Relaxed point defects in Ga4Se3S (P63mc)

Each is one defect in a periodic cell, named by the atoms that it adds and removes. Nearby atoms may have rearranged, and its site needn't be the most stable one. Unless it was free, the lattice is the bulk crystal's, which may come from another functional.

Ga in place of one Se atom (Ga73S18Se53, charge +1), loosely relaxed in r2SCAN+rVV10:
144
Lattice="11.136 0 0 5.568 9.6441 0 0 0 31.9065" pbc="T T T"
Ga 3.813 0.108 2.235
Ga 7.413 0.11 2.234
Ga 11.189 0.123 2.172
Ga 3.742 6.482 2.206
Ga 7.494 6.493 2.218
Ga 1.902 3.29 2.263
Ga 5.613 3.289 2.267
Ga 9.329 3.293 2.26
Ga 11.186 6.51 2.264
S 7.474 8.667 3.209
S 14.892 8.661 3.194
S 3.761 2.225 3.287
S 7.468 2.226 3.285
S 11.181 2.207 3.281
S 9.325 5.437 3.283
S 13.047 5.437 3.282
S 5.614 5.473 3.272
S 11.183 8.655 3.296
Ga 5.566 7.893 5.18
Se 5.556 3.217 6.532
Se 11.142 6.396 6.528
Se 1.784 3.087 6.628
Se 9.334 3.123 6.625
Se 9.191 9.622 6.619
Se 13.098 9.626 6.617
Se 7.444 6.47 6.717
Se 14.861 6.524 6.74
Ga 11.158 8.524 7.745
Ga 11.103 1.851 7.838
Ga 3.725 2.139 7.767
Ga 7.398 2.145 7.755
Ga 5.574 5.299 7.808
Ga 9.379 5.283 7.8
Ga 12.906 5.287 7.787
Ga 15.151 8.821 7.835
Ga 7.248 8.703 7.868
Ga 3.728 2.145 10.198
Ga 7.392 2.146 10.192
Ga 5.565 5.305 10.229
Ga 9.309 5.332 10.226
Ga 12.967 5.337 10.216
Ga 11.143 8.537 10.178
Ga 11.126 2.043 10.296
Ga 7.353 8.597 10.318
Ga 14.893 8.596 10.267
Se 1.855 3.19 11.372
Se 5.561 3.188 11.426
Se 9.266 3.188 11.382
Se 3.702 6.408 11.355
Se 7.433 6.401 11.364
Se 11.139 6.424 11.405
Se 9.296 9.636 11.351
Se 12.977 9.642 11.357
Se 16.692 9.625 11.585
Se 11.086 4.25 14.646
Se 3.661 4.252 14.648
Se 7.376 4.251 14.65
Se 9.229 7.468 14.65
Se 12.945 7.469 14.649
Se 1.811 1.039 14.66
Se 5.519 1.036 14.65
Se 9.226 1.038 14.656
Se 5.517 7.462 14.658
Ga 5.516 3.178 15.827
Ga 9.23 3.181 15.831
Ga 12.941 3.183 15.831
Ga 7.376 6.392 15.831
Ga 11.087 6.393 15.824
Ga 14.794 6.391 15.832
Ga 9.234 9.608 15.835
Ga 12.938 9.608 15.833
Ga 16.653 9.609 15.83
Ga 5.518 3.182 18.263
Ga 9.231 3.18 18.266
Ga 12.942 3.182 18.267
Ga 7.374 6.396 18.266
Ga 11.087 6.396 18.261
Ga 14.799 6.394 18.267
Ga 9.232 9.608 18.269
Ga 12.941 9.609 18.267
Ga 16.655 9.609 18.264
S 1.807 1.038 19.27
S 5.519 1.04 19.272
S 9.231 1.037 19.27
S 3.664 4.252 19.272
S 7.375 4.253 19.271
S 11.086 4.255 19.27
S 5.519 7.467 19.273
S 9.232 7.465 19.272
S 12.944 7.466 19.271
Se 1.853 3.209 22.512
Se 5.566 3.21 22.512
Se 9.277 3.21 22.511
Se 3.71 6.427 22.51
Se 7.422 6.426 22.51
Se 11.132 6.424 22.509
Se 5.565 9.639 22.509
Se 9.276 9.64 22.51
Se 12.992 9.64 22.511
Ga 1.853 1.067 23.686
Ga 5.567 1.066 23.683
Ga 9.28 1.068 23.686
Ga 3.71 4.284 23.683
Ga 7.423 4.284 23.684
Ga 11.134 4.283 23.685
Ga 5.567 7.498 23.685
Ga 9.279 7.498 23.684
Ga 12.989 7.497 23.683
Ga 1.858 1.07 26.115
Ga 5.568 1.071 26.111
Ga 9.278 1.069 26.115
Ga 3.713 4.284 26.112
Ga 7.423 4.284 26.112
Ga 11.136 4.284 26.114
Ga 5.567 7.498 26.114
Ga 9.281 7.499 26.113
Ga 12.992 7.5 26.112
Se 1.857 3.213 27.295
Se 5.566 3.212 27.295
Se 9.278 3.212 27.294
Se 3.71 6.425 27.294
Se 7.424 6.426 27.293
Se 11.136 6.427 27.294
Se 5.568 9.642 27.294
Se 9.282 9.642 27.294
Se 12.988 9.642 27.295
Se 11.184 2.24 30.531
Se 5.621 5.432 30.539
Se 13.03 5.428 30.549
Se 11.186 8.641 30.541
Se 7.485 8.651 30.532
Se 14.886 8.652 30.541
Se 3.762 2.229 30.56
Se 7.468 2.23 30.555
Se 9.338 5.429 30.556
Ga 0.054 0.09 31.659
Ga 3.772 0.08 31.705
Ga 7.463 0.083 31.705
Ga 1.901 3.292 31.73
Ga 5.618 3.303 31.731
Ga 9.331 3.289 31.728
Ga 3.759 6.501 31.687
Ga 7.478 6.509 31.695
Ga 11.187 6.509 31.732

Ga in place of one Se atom (Ga73S18Se53, charge -1), loosely relaxed in r2SCAN+rVV10:
144
Lattice="11.136 0 0 5.568 9.6441 0 0 0 31.9065" pbc="T T T"
Ga 0.08 0.041 2.241
Ga 7.486 0.025 2.307
Ga 5.604 3.229 2.284
Ga 9.369 3.257 2.267
Ga 3.742 6.439 2.292
Ga 7.464 6.451 2.337
Ga 11.173 6.485 2.295
Ga 9.335 9.643 2.29
Ga 12.963 3.196 2.378
S 3.758 2.146 3.306
S 7.473 2.184 3.285
S 5.596 5.365 3.324
S 9.335 5.412 3.337
S 13.014 5.387 3.319
S 7.495 8.585 3.34
S 11.196 8.614 3.336
S 14.91 8.58 3.289
S 11.132 2.132 3.434
Se 0.002 0.001 6.546
Se 3.716 0.008 6.543
Se 7.427 0.008 6.541
Se 1.862 3.223 6.545
Se 5.569 3.22 6.54
Se 9.276 3.224 6.545
Se 7.423 6.435 6.545
Se 11.138 6.437 6.545
Se 14.85 6.435 6.542
Ga 3.716 2.148 7.717
Ga 7.422 2.149 7.717
Ga 11.135 2.148 7.709
Ga 5.567 5.36 7.716
Ga 9.28 5.365 7.716
Ga 12.994 5.365 7.716
Ga 7.427 8.578 7.715
Ga 11.138 8.58 7.714
Ga 14.847 8.576 7.715
Ga 3.712 2.15 10.147
Ga 11.136 2.149 10.139
Ga 7.424 2.15 10.146
Ga 5.568 5.363 10.146
Ga 9.28 5.364 10.145
Ga 12.993 5.363 10.146
Ga 7.425 8.579 10.144
Ga 11.137 8.581 10.144
Ga 14.848 8.58 10.145
Se 3.714 0.007 11.331
Se 7.426 0.008 11.332
Se 11.138 0.009 11.328
Se 5.569 3.222 11.334
Se 9.284 3.221 11.33
Se 12.991 3.221 11.33
Se 7.426 6.437 11.331
Se 11.137 6.438 11.329
Se 14.849 6.438 11.331
Se 1.826 1.047 14.627
Se 5.539 1.048 14.631
Se 9.251 1.048 14.626
Se 3.682 4.263 14.632
Se 7.395 4.262 14.632
Se 11.107 4.262 14.63
Se 5.539 7.479 14.63
Se 9.25 7.478 14.633
Se 12.963 7.478 14.63
Ga 5.538 3.19 15.807
Ga 9.25 3.188 15.806
Ga 12.961 3.188 15.806
Ga 7.392 6.405 15.808
Ga 11.107 6.404 15.807
Ga 14.818 6.406 15.806
Ga 9.249 9.622 15.807
Ga 12.964 9.621 15.805
Ga 16.673 9.621 15.805
Ga 5.539 3.191 18.241
Ga 9.251 3.188 18.239
Ga 12.961 3.189 18.239
Ga 7.392 6.407 18.242
Ga 11.109 6.406 18.24
Ga 14.819 6.407 18.239
Ga 9.249 9.622 18.24
Ga 12.964 9.622 18.238
Ga 16.673 9.622 18.238
S 5.539 1.048 19.249
S 3.681 4.263 19.247
S 7.396 4.262 19.249
S 11.106 4.262 19.25
S 9.252 7.478 19.248
S 12.965 7.481 19.25
S 1.825 1.048 19.251
S 9.251 1.048 19.253
S 5.537 7.481 19.251
Se 3.693 0.014 22.531
Se 7.409 0.013 22.528
Se 11.117 0.015 22.53
Se 5.532 3.219 22.502
Se 9.263 3.229 22.528
Se 12.964 3.223 22.529
Se 7.411 6.445 22.492
Se 11.119 6.441 22.534
Se 14.816 6.432 22.502
Ga 1.838 1.085 23.721
Ga 5.553 1.088 23.712
Ga 9.264 1.089 23.716
Ga 3.69 4.298 23.708
Ga 7.385 4.306 23.679
Ga 11.117 4.3 23.723
Ga 5.545 7.494 23.679
Ga 9.257 7.512 23.71
Ga 12.98 7.514 23.714
Ga 5.548 1.082 26.144
Ga 9.257 1.084 26.146
Ga 3.693 4.294 26.146
Ga 7.367 4.302 26.103
Ga 5.539 7.474 26.103
Ga 9.251 7.508 26.142
Ga 12.974 7.513 26.148
Ga 1.836 1.071 26.151
Ga 11.104 4.3 26.155
Se 3.694 0.005 27.32
Se 7.405 0.013 27.32
Se 5.541 3.221 27.317
Se 9.218 3.243 27.292
Se 12.956 3.212 27.333
Se 7.392 6.429 27.301
Se 11.111 6.444 27.319
Se 14.825 6.432 27.317
Se 16.679 9.609 27.284
Ga 11.009 2.066 29.754
Se 5.602 5.374 30.587
Se 9.307 5.498 30.614
Se 7.549 8.515 30.611
Se 11.28 8.673 30.585
Se 3.595 2.185 30.676
Se 7.635 2.227 30.683
Se 12.978 5.271 30.676
Se 15.009 8.649 30.669
Ga 0.307 0.308 31.68
Ga 9.741 3.368 31.724
Ga 3.8 0.01 31.753
Ga 7.572 0.067 31.789
Ga 5.595 3.238 31.751
Ga 3.741 6.431 31.762
Ga 7.445 6.441 31.823
Ga 11.193 6.528 31.755
Ga 12.548 3.018 31.889

Ga in place of one Se atom (Ga73S18Se53, charge -2, atomic moments summing to 0.5 μB), loosely relaxed in r2SCAN+rVV10:
144
Lattice="11.136 0 0 5.568 9.6441 0 0 0 31.9065" pbc="T T T"
Ga 0.072 0.068 2.194
Ga 9.367 3.267 2.206
Ga 3.773 0.021 2.28
Ga 7.486 0.044 2.278
Ga 5.603 3.247 2.28
Ga 12.984 3.226 2.32
Ga 3.745 6.465 2.282
Ga 7.464 6.469 2.326
Ga 11.172 6.491 2.283
S 3.759 2.162 3.307
S 7.475 2.196 3.269
S 5.596 5.387 3.322
S 9.333 5.418 3.319
S 13.019 5.41 3.311
S 7.491 8.612 3.315
S 11.203 8.624 3.319
S 14.908 8.609 3.276
S 11.148 2.162 3.384
Se 0.006 -0.001 6.534
Se 3.72 0.005 6.536
Se 7.43 0.004 6.532
Se 1.864 3.218 6.534
Se 5.573 3.215 6.535
Se 9.282 3.219 6.534
Se 3.716 6.431 6.535
Se 7.428 6.431 6.538
Se 11.143 6.432 6.537
Ga 3.717 2.146 7.711
Ga 7.429 2.145 7.709
Ga 11.14 2.144 7.701
Ga 5.57 5.357 7.709
Ga 9.285 5.359 7.709
Ga 12.997 5.359 7.71
Ga 7.43 8.575 7.708
Ga 11.142 8.575 7.708
Ga 14.852 8.574 7.707
Ga 3.718 2.148 10.141
Ga 7.427 2.149 10.14
Ga 11.14 2.147 10.133
Ga 5.573 5.364 10.141
Ga 9.283 5.364 10.139
Ga 12.997 5.364 10.14
Ga 7.428 8.577 10.138
Ga 11.141 8.58 10.139
Ga 14.853 8.578 10.137
Se 0.006 0.007 11.324
Se 3.717 0.004 11.326
Se 7.431 0.006 11.326
Se 1.86 3.22 11.323
Se 5.574 3.222 11.329
Se 9.288 3.221 11.323
Se 3.718 6.437 11.327
Se 7.43 6.437 11.328
Se 11.141 6.437 11.325
Se 1.835 1.043 14.639
Se 5.547 1.045 14.636
Se 9.261 1.046 14.633
Se 3.691 4.259 14.637
Se 7.405 4.26 14.636
Se 11.115 4.259 14.637
Se 5.548 7.476 14.637
Se 9.258 7.475 14.639
Se 12.971 7.475 14.634
Ga 5.548 3.189 15.818
Ga 9.257 3.187 15.819
Ga 12.969 3.188 15.819
Ga 7.401 6.402 15.821
Ga 11.115 6.404 15.817
Ga 14.826 6.406 15.817
Ga 9.26 9.619 15.82
Ga 12.972 9.62 15.816
Ga 16.679 9.618 15.82
Ga 7.405 0.003 18.249
Ga 11.116 6.433 18.25
Ga 14.826 6.432 18.249
Ga 3.693 0.001 18.253
Ga 11.113 0 18.254
Ga 5.548 3.216 18.251
Ga 9.258 3.215 18.253
Ga 12.97 3.214 18.252
Ga 7.401 6.43 18.256
S 1.837 1.066 19.26
S 5.549 1.067 19.259
S 9.259 1.066 19.26
S 3.69 4.282 19.257
S 7.402 4.28 19.259
S 11.116 4.284 19.258
S 5.543 7.496 19.26
S 9.262 7.496 19.258
S 12.972 7.498 19.258
Se 11.11 -0.001 22.548
Se 5.53 3.191 22.498
Se 9.255 3.207 22.548
Se 12.963 3.208 22.548
Se 7.402 6.427 22.501
Se 14.805 6.422 22.498
Se 12.967 9.638 22.55
Se 11.106 6.418 22.557
Se 9.246 9.637 22.553
Ga 1.827 1.073 23.747
Ga 5.54 1.072 23.727
Ga 9.257 1.068 23.741
Ga 3.701 4.29 23.715
Ga 7.371 4.286 23.689
Ga 11.112 4.273 23.747
Ga 5.534 7.472 23.691
Ga 9.242 7.49 23.731
Ga 12.974 7.491 23.729
Ga 7.359 4.273 26.113
Ga 5.519 7.456 26.116
Ga 1.816 1.058 26.18
Ga 5.536 1.061 26.158
Ga 9.247 1.059 26.171
Ga 3.664 4.261 26.151
Ga 11.099 4.266 26.181
Ga 9.233 7.482 26.162
Ga 12.966 7.488 26.162
Se 5.525 3.204 27.319
Se 9.21 3.217 27.318
Se 7.372 6.404 27.311
Se 11.1 6.423 27.328
Se 14.813 6.402 27.324
Se 9.25 9.627 27.33
Se 12.957 9.631 27.334
Se 16.665 9.586 27.314
Se 12.935 3.186 27.385
Ga 11.055 2.115 29.775
Se 5.601 5.392 30.6
Se 9.295 5.495 30.61
Se 7.536 8.54 30.607
Se 14.976 8.641 30.65
Se 11.256 8.66 30.581
Se 3.647 2.19 30.655
Se 7.556 2.237 30.654
Se 12.99 5.303 30.664
Ga 0.263 0.351 31.625
Ga 9.717 3.308 31.646
Ga 3.793 0.021 31.745
Ga 11.183 6.516 31.747
Ga 7.549 0.08 31.758
Ga 12.621 3.03 31.816
Ga 5.594 3.244 31.753
Ga 3.734 6.457 31.757
Ga 7.447 6.463 31.814

Ga in place of one S atom (Ga73S17Se54, charge +1), loosely relaxed in r2SCAN+rVV10:
144
Lattice="11.136 0 0 5.568 9.6441 0 0 0 31.9065" pbc="T T T"
Ga 9.372 3.325 0.032
Ga 0.109 0.072 0.067
Ga 2.25 3.484 2.159
Ga 3.805 0.039 2.336
Ga 5.69 3.316 2.333
Ga 3.835 6.509 2.328
Ga 7.493 6.499 2.313
Ga 11.198 6.544 2.334
Ga 7.525 0.082 2.357
Ga 9.419 3.455 2.509
Ga 0.207 0.031 2.557
S 3.776 2.224 3.344
S 13.073 5.425 3.347
S 7.49 2.233 3.358
S 5.65 5.428 3.366
S 9.322 5.578 3.388
S 7.598 8.541 3.394
S 14.915 8.59 3.368
S 11.236 8.663 3.362
Ga 10.987 2.099 3.893
Se 12.868 3.134 6.415
Se 9.255 3.148 6.495
Se 5.518 3.182 6.483
Se 7.372 6.386 6.478
Se 11.081 6.402 6.472
Se 14.799 6.382 6.481
Se 9.235 9.593 6.477
Se 12.952 9.606 6.481
Se 16.65 9.619 6.517
Ga 3.648 2.094 7.622
Ga 12.925 5.311 7.625
Ga 7.36 2.088 7.667
Ga 11.078 2.092 7.742
Ga 5.517 5.32 7.671
Ga 9.23 5.333 7.656
Ga 7.393 8.516 7.67
Ga 11.099 8.539 7.666
Ga 14.78 8.517 7.674
Ga 3.632 2.113 10.068
Ga 7.376 2.102 10.097
Ga 5.518 5.32 10.09
Ga 9.233 5.314 10.09
Ga 12.935 5.291 10.071
Ga 7.377 8.537 10.099
Ga 11.093 8.538 10.089
Ga 14.792 8.53 10.101
Ga 11.087 2.101 10.159
Se 5.502 3.168 11.238
Se 11.096 6.391 11.245
Se 14.785 6.379 11.246
Se 9.238 9.618 11.249
Se 9.221 3.184 11.282
Se 12.949 3.181 11.293
Se 7.379 6.391 11.259
Se 12.943 9.608 11.27
Se 16.653 9.587 11.282
Se 1.808 1.033 14.595
Se 5.518 1.033 14.59
Se 9.233 1.033 14.592
Se 3.663 4.247 14.594
Se 7.373 4.246 14.594
Se 11.09 4.246 14.596
Se 5.518 7.46 14.592
Se 9.233 7.464 14.59
Se 12.943 7.461 14.588
Ga 5.517 3.172 15.775
Ga 9.23 3.173 15.774
Ga 12.945 3.173 15.78
Ga 7.375 6.39 15.772
Ga 11.087 6.39 15.772
Ga 14.796 6.389 15.773
Ga 9.231 9.604 15.775
Ga 12.941 9.603 15.769
Ga 16.654 9.602 15.773
Ga 5.518 3.176 18.214
Ga 9.233 3.174 18.215
Ga 12.943 3.174 18.219
Ga 7.375 6.39 18.211
Ga 11.09 6.391 18.213
Ga 14.8 6.39 18.212
Ga 9.232 9.608 18.215
Ga 12.945 9.606 18.209
Ga 16.656 9.607 18.214
S 1.809 1.033 19.225
S 5.523 1.035 19.221
S 9.233 1.033 19.222
S 3.665 4.249 19.223
S 7.377 4.249 19.22
S 11.088 4.249 19.222
S 5.522 7.464 19.22
S 9.233 7.463 19.218
S 12.947 7.465 19.219
Se 5.554 3.202 22.556
Se 9.27 3.204 22.556
Se 12.982 3.205 22.552
Se 7.413 6.418 22.558
Se 11.127 6.418 22.556
Se 14.834 6.417 22.557
Se 9.269 9.633 22.552
Se 12.98 9.634 22.551
Se 16.694 9.633 22.552
Ga 1.847 1.063 23.729
Ga 5.56 1.059 23.736
Ga 9.269 1.06 23.732
Ga 3.701 4.277 23.737
Ga 7.413 4.274 23.735
Ga 11.129 4.276 23.734
Ga 5.556 7.493 23.733
Ga 9.273 7.493 23.733
Ga 12.983 7.496 23.736
Ga 1.846 1.058 26.162
Ga 5.564 1.061 26.169
Ga 9.271 1.062 26.166
Ga 3.707 4.28 26.171
Ga 7.417 4.277 26.168
Ga 11.125 4.279 26.167
Ga 5.561 7.494 26.166
Ga 9.271 7.49 26.165
Ga 12.986 7.496 26.17
Se 12.983 3.202 27.345
Se 7.415 6.419 27.35
Se 11.128 6.422 27.349
Se 9.272 9.632 27.346
Se 5.562 3.203 27.351
Se 9.271 3.204 27.35
Se 14.84 6.424 27.353
Se 12.987 9.636 27.357
Se 16.693 9.634 27.35
Se 3.816 2.191 30.634
Se 5.646 5.424 30.613
Se 13.062 5.459 30.628
Se 11.235 8.662 30.64
Se 7.541 2.232 30.71
Se 11.169 2.185 30.709
Se 9.361 5.422 30.663
Se 7.482 8.651 30.68
Se 14.967 8.664 30.719
Ga 1.919 3.278 31.663
Ga 3.796 0.047 31.814
Ga 7.516 0.076 31.844
Ga 5.659 3.301 31.811
Ga 3.811 6.494 31.806
Ga 7.49 6.491 31.805
Ga 11.202 6.525 31.81

Ga in place of one S atom (Ga73S17Se54, charge -1), relaxed in r2SCAN+rVV10:
144
Lattice="11.136 0 0 5.568 9.6441 0 0 0 31.9065" pbc="T T T"
Ga 9.266 3.308 0.001
Ga 5.619 9.623 0.001
Ga 3.732 0.062 2.322
Ga 7.492 0.061 2.325
Ga 5.613 3.24 2.272
Ga 11.181 6.446 2.321
Ga 7.479 6.487 2.272
Ga 14.876 6.49 2.274
Ga 2.012 3.329 2.46
Ga 9.233 3.315 2.463
Ga 5.612 9.594 2.465
Ga 11.195 2.205 3.124
S 5.609 5.402 3.256
S 9.274 5.489 3.347
S 7.513 8.539 3.349
S 11.176 8.616 3.274
S 3.861 2.175 3.371
S 7.37 2.187 3.365
S 13.077 5.505 3.369
S 14.843 8.538 3.363
Se 11.122 0.008 6.506
Se 5.556 3.224 6.519
Se 9.276 3.204 6.505
Se 12.973 3.208 6.504
Se 3.708 6.422 6.516
Se 7.403 6.424 6.515
Se 11.127 6.433 6.508
Se 9.27 9.641 6.508
Se 12.98 9.639 6.51
Ga 3.701 2.138 7.677
Ga 7.409 2.137 7.676
Ga 11.125 2.14 7.699
Ga 5.554 5.357 7.704
Ga 9.268 5.356 7.67
Ga 12.979 5.357 7.676
Ga 7.411 8.569 7.675
Ga 11.123 8.572 7.684
Ga 14.834 8.567 7.678
Ga 3.69 2.14 10.11
Ga 7.418 2.142 10.109
Ga 11.121 2.139 10.128
Ga 12.975 5.348 10.109
Ga 5.557 5.355 10.129
Ga 9.265 5.353 10.103
Ga 7.41 8.569 10.108
Ga 11.118 8.567 10.113
Ga 14.838 8.575 10.11
Se 5.555 3.203 11.296
Se 9.267 3.218 11.305
Se 12.978 3.213 11.308
Se 7.419 6.43 11.302
Se 11.121 6.422 11.295
Se 14.828 6.431 11.296
Se 9.264 9.643 11.297
Se 12.977 9.642 11.294
Se 16.695 9.638 11.305
Se 1.785 1.009 14.623
Se 5.496 1.009 14.626
Se 9.21 1.009 14.623
Se 3.641 4.223 14.625
Se 7.354 4.224 14.623
Se 11.066 4.223 14.622
Se 5.498 7.439 14.621
Se 9.209 7.438 14.622
Se 12.92 7.437 14.623
Ga 12.92 3.15 15.801
Ga 5.497 3.152 15.802
Ga 9.208 3.151 15.8
Ga 7.351 6.366 15.798
Ga 11.062 6.365 15.8
Ga 14.777 6.366 15.798
Ga 9.207 9.579 15.801
Ga 12.921 9.58 15.799
Ga 16.633 9.579 15.799
Ga 5.499 3.153 18.237
Ga 9.208 3.15 18.235
Ga 12.926 3.151 18.236
Ga 7.352 6.366 18.233
Ga 11.068 6.368 18.235
Ga 14.783 6.366 18.233
Ga 9.212 9.579 18.236
Ga 12.924 9.58 18.235
Ga 16.635 9.576 18.234
S 1.787 1.007 19.244
S 5.501 1.01 19.245
S 9.213 1.007 19.246
S 3.645 4.226 19.248
S 7.356 4.226 19.247
S 11.068 4.223 19.242
S 5.5 7.438 19.25
S 9.21 7.437 19.245
S 12.928 7.438 19.244
Se 0.014 0.004 22.544
Se 3.728 0.003 22.543
Se 7.44 0.004 22.543
Se 1.87 3.217 22.548
Se 5.586 3.221 22.544
Se 9.295 3.218 22.544
Se 3.731 6.433 22.546
Se 7.439 6.432 22.543
Se 11.149 6.434 22.543
Ga 1.873 1.074 23.735
Ga 5.586 1.078 23.732
Ga 9.297 1.077 23.734
Ga 3.73 4.29 23.734
Ga 7.444 4.292 23.736
Ga 11.15 4.293 23.735
Ga 5.588 7.508 23.735
Ga 9.295 7.506 23.733
Ga 13.009 7.506 23.73
Ga 1.873 1.078 26.166
Ga 5.585 1.075 26.162
Ga 9.298 1.078 26.166
Ga 3.727 4.29 26.164
Ga 7.444 4.291 26.167
Ga 11.154 4.29 26.166
Ga 5.586 7.507 26.166
Ga 9.299 7.507 26.163
Ga 13.008 7.506 26.16
Se 0.017 0.006 27.337
Se 3.729 0.004 27.335
Se 7.44 0.003 27.333
Se 1.871 3.219 27.339
Se 5.583 3.217 27.331
Se 9.299 3.218 27.339
Se 3.726 6.433 27.332
Se 7.443 6.435 27.333
Se 11.153 6.433 27.333
Se 3.758 2.191 30.583
Se 7.492 2.191 30.584
Se 5.62 5.409 30.587
Se 9.334 5.396 30.592
Se 13.039 5.408 30.586
Se 7.465 8.634 30.596
Se 14.904 8.639 30.587
Se 11.186 8.621 30.664
Se 11.189 2.198 30.815
Ga 5.626 3.25 31.745
Ga 3.755 6.495 31.75
Ga 3.736 0.07 31.789
Ga 7.501 0.068 31.789
Ga 11.187 6.446 31.79
Ga 7.486 6.487 31.754
Ga 1.987 3.314 31.902

Se in place of one Ga atom (Ga71S18Se55, charge +1), loosely relaxed in r2SCAN+rVV10:
144
Lattice="11.136 0 0 5.568 9.6441 0 0 0 31.9065" pbc="T T T"
Se 10.302 0.469 0.39
Ga 3.77 0.036 2.197
Ga 7.38 0.032 2.244
Ga 9.257 3.28 2.23
Ga 7.448 6.393 2.186
Ga 11.147 6.452 2.248
Ga 1.939 3.244 2.314
Ga 5.593 3.225 2.257
Ga 3.742 6.373 2.291
Ga 5.614 9.641 2.725
S 3.761 2.143 3.302
S 7.457 2.154 3.261
S 11.151 2.225 3.293
S 5.608 5.356 3.287
S 9.299 5.394 3.285
S 13.001 5.377 3.302
S 7.496 8.546 3.276
S 14.806 8.544 3.285
S 11.134 8.58 3.288
Se 9.286 3.218 6.55
Se 0.005 0.002 6.553
Se 3.716 0.001 6.552
Se 7.431 0.001 6.55
Se 1.859 3.217 6.552
Se 5.573 3.218 6.552
Se 3.718 6.434 6.553
Se 7.43 6.433 6.55
Se 11.141 6.433 6.551
Ga 3.717 2.144 7.733
Ga 7.428 2.145 7.732
Ga 11.138 2.149 7.737
Ga 5.574 5.359 7.734
Ga 9.284 5.361 7.733
Ga 12.995 5.361 7.733
Ga 7.432 8.571 7.737
Ga 11.14 8.574 7.733
Ga 14.848 8.573 7.739
Ga 3.717 2.148 10.164
Ga 7.43 2.148 10.164
Ga 11.142 2.146 10.169
Ga 5.574 5.361 10.165
Ga 9.286 5.361 10.164
Ga 12.999 5.36 10.164
Ga 7.429 8.576 10.168
Ga 11.142 8.578 10.163
Ga 14.855 8.577 10.17
Se 0.007 0.006 11.344
Se 3.72 0.007 11.339
Se 7.43 0.007 11.34
Se 1.863 3.22 11.341
Se 5.575 3.219 11.339
Se 9.286 3.22 11.34
Se 3.718 6.433 11.34
Se 7.431 6.433 11.34
Se 11.144 6.435 11.337
Se 1.841 1.058 14.643
Se 5.554 1.059 14.643
Se 9.265 1.058 14.642
Se 3.698 4.272 14.643
Se 7.409 4.272 14.645
Se 11.121 4.272 14.644
Se 5.553 7.488 14.644
Se 9.264 7.487 14.646
Se 12.977 7.487 14.641
Ga 5.552 3.2 15.819
Ga 9.264 3.199 15.819
Ga 12.977 3.2 15.817
Ga 7.407 6.414 15.82
Ga 11.122 6.415 15.816
Ga 14.831 6.415 15.816
Ga 9.265 9.631 15.818
Ga 12.977 9.628 15.816
Ga 16.687 9.63 15.817
Ga 5.553 3.201 18.255
Ga 9.264 3.201 18.255
Ga 12.977 3.202 18.253
Ga 7.408 6.416 18.256
Ga 11.122 6.417 18.253
Ga 14.833 6.416 18.252
Ga 9.266 9.631 18.254
Ga 12.976 9.63 18.252
Ga 16.69 9.631 18.253
S 1.842 1.059 19.265
S 5.554 1.059 19.266
S 9.265 1.057 19.264
S 3.697 4.273 19.265
S 7.409 4.273 19.267
S 11.122 4.274 19.265
S 5.551 7.489 19.266
S 9.266 7.488 19.265
S 12.979 7.488 19.265
Se 3.707 0 22.524
Se 7.418 0.001 22.514
Se 5.554 3.22 22.549
Se 9.275 3.215 22.51
Se 12.99 3.213 22.528
Se 3.708 6.421 22.529
Se 7.419 6.428 22.524
Se 11.126 6.43 22.52
Se 5.566 9.641 22.525
Ga 1.854 1.071 23.7
Ga 5.567 1.066 23.7
Ga 9.274 1.075 23.685
Ga 3.695 4.291 23.722
Ga 7.429 4.286 23.699
Ga 11.129 4.286 23.686
Ga 5.564 7.498 23.698
Ga 9.272 7.504 23.699
Ga 12.986 7.503 23.684
Ga 1.851 1.067 26.131
Ga 5.558 1.069 26.132
Ga 9.274 1.067 26.114
Ga 7.418 4.289 26.13
Ga 11.125 4.281 26.116
Ga 5.564 7.497 26.129
Ga 9.265 7.506 26.131
Ga 12.986 7.503 26.113
Ga 3.699 4.29 26.163
Se 3.704 0.002 27.315
Se 5.563 3.211 27.314
Se 9.277 3.205 27.306
Se 12.965 3.207 27.323
Se 7.413 6.426 27.313
Se 11.131 6.425 27.288
Se 14.831 6.448 27.324
Se 12.991 9.636 27.306
Se 16.692 9.641 27.3
Se 3.74 2.16 30.546
Se 7.44 2.159 30.542
Se 5.585 5.373 30.54
Se 9.289 5.42 30.486
Se 11.088 8.573 30.492
Se 12.992 5.344 30.562
Se 7.367 8.642 30.557
Se 11.167 2.073 30.708
Se 14.825 8.582 30.673
Ga 7.277 0.024 31.717
Ga 5.588 3.238 31.722
Ga 9.237 3.355 31.7
Ga 11.125 6.459 31.711
Ga 7.434 6.558 31.655
Ga 9.193 9.616 31.668
Ga 1.962 3.225 31.794
Ga 3.744 6.35 31.768
